Relaxed crystal structures

HfWRe (Cmcm), relaxed in r2SCAN:
{"group": "Cmcm", "cell": {"a": 5.316, "b": 9.22, "c": 8.663}, "sites": [["Hf", "8f", 0, 0.3332, 0.0611], ["W", "4a", 0, 0, 0], ["W", "4c", 0, 0.8283, 0.25], ["Re", "8g", 0.257, 0.084, 0.25]]}

HfWOs (Cmcm), relaxed in r2SCAN:
{"group": "Cmcm", "cell": {"a": 5.498, "b": 8.937, "c": 8.485}, "sites": [["Hf", "8f", 0, 0.3324, 0.0631], ["W", "4a", 0, 0, 0], ["W", "4c", 0, 0.8213, 0.25], ["Os", "8g", 0.2559, 0.0816, 0.25]]}

HfWOs (P4mm), relaxed in r2SCAN:
{"group": "P4mm", "cell": {"a": 3.208, "c": 9.74}, "sites": [["Hf", "1a", 0, 0, 0], ["Os", "1b", 0.5, 0.5, 0.1684], ["Hf", "1a", 0, 0, 0.3343], ["Os", "1b", 0.5, 0.5, 0.5043], ["W", "1a", 0, 0, 0.6686], ["W", "1b", 0.5, 0.5, 0.8193]]}

HfWOs (Cmmm), relaxed in PBE:
{"group": "Cmmm", "cell": {"a": 41.371, "b": 4.563, "c": 3.226}, "sites": [["W", "2a", 0, 0, 0], ["W", "2c", 0.5, 0, 0.5], ["W", "4g", 0.4462, 0, 0], ["W", "4h", 0.0529, 0, 0.5], ["Hf", "4g", 0.1098, 0, 0], ["Os", "4h", 0.3916, 0, 0.5], ["Hf", "4g", 0.3343, 0, 0], ["Os", "4h", 0.1657, 0, 0.5], ["Hf", "4g", 0.2219, 0, 0], ["Os", "4h", 0.2781, 0, 0.5]]}

HfOsB (P-62m), relaxed in r2SCAN:
{"group": "P-62m", "cell": {"a": 6.539, "c": 3.181}, "sites": [["Hf", "3f", 0.4091, 0, 0], ["Os", "3g", 0.7529, 0, 0.5], ["B", "1a", 0, 0, 0], ["B", "2d", "1/3", "2/3", 0.5]]}

HfOsB (Pmma), relaxed in r2SCAN:
{"group": "Pmma", "cell": {"a": 11.272, "b": 3.206, "c": 6.508}, "sites": [["Hf", "4j", 0.0471, 0.5, 0.7601], ["Hf", "2f", 0.25, 0.5, 0.1418], ["Os", "4i", 0.126, 0, 0.4211], ["Os", "2e", 0.25, 0, 0.7945], ["B", "4i", 0.082, 0, 0.0499], ["B", "2f", 0.25, 0.5, 0.5425]]}

HfOsB (Pnma), relaxed in PBE:
{"group": "Pnma", "cell": {"a": 6.774, "b": 3.178, "c": 7.507}, "sites": [["Hf", "4c", 0.0294, 0.25, 0.6818], ["Os", "4c", 0.1678, 0.25, 0.0579], ["B", "4c", 0.7601, 0.25, 0.1386]]}

HfReOs (Cmcm), relaxed in PBE:
{"group": "Cmcm", "cell": {"a": 5.391, "b": 8.931, "c": 8.507}, "sites": [["Hf", "8f", 0, 0.3321, 0.0633], ["Re", "4a", 0, 0, 0], ["Re", "4c", 0, 0.8272, 0.25], ["Os", "8g", 0.2588, 0.0863, 0.25]]}

HfWRe (Imma), relaxed in r2SCAN:
{"group": "Imma", "cell": {"a": 5.327, "b": 5.327, "c": 7.462}, "sites": [["Hf", "4e", 0, 0.25, 0.6232], ["W", "4a", 0, 0, 0], ["Re", "4c", 0.25, 0.25, 0.25]]}

HfOsB (P-62m), relaxed in r2SCAN:
{"group": "P-62m", "cell": {"a": 9.202, "c": 3.208}, "sites": [["Hf", "3g", 0.1997, 0, 0.5], ["Hf", "3g", 0.5741, 0, 0.5], ["Os", "6j", 0.4693, 0.1965, 0], ["B", "1a", 0, 0, 0], ["B", "3f", 0.7919, 0, 0], ["B", "2d", "1/3", "2/3", 0.5]]}
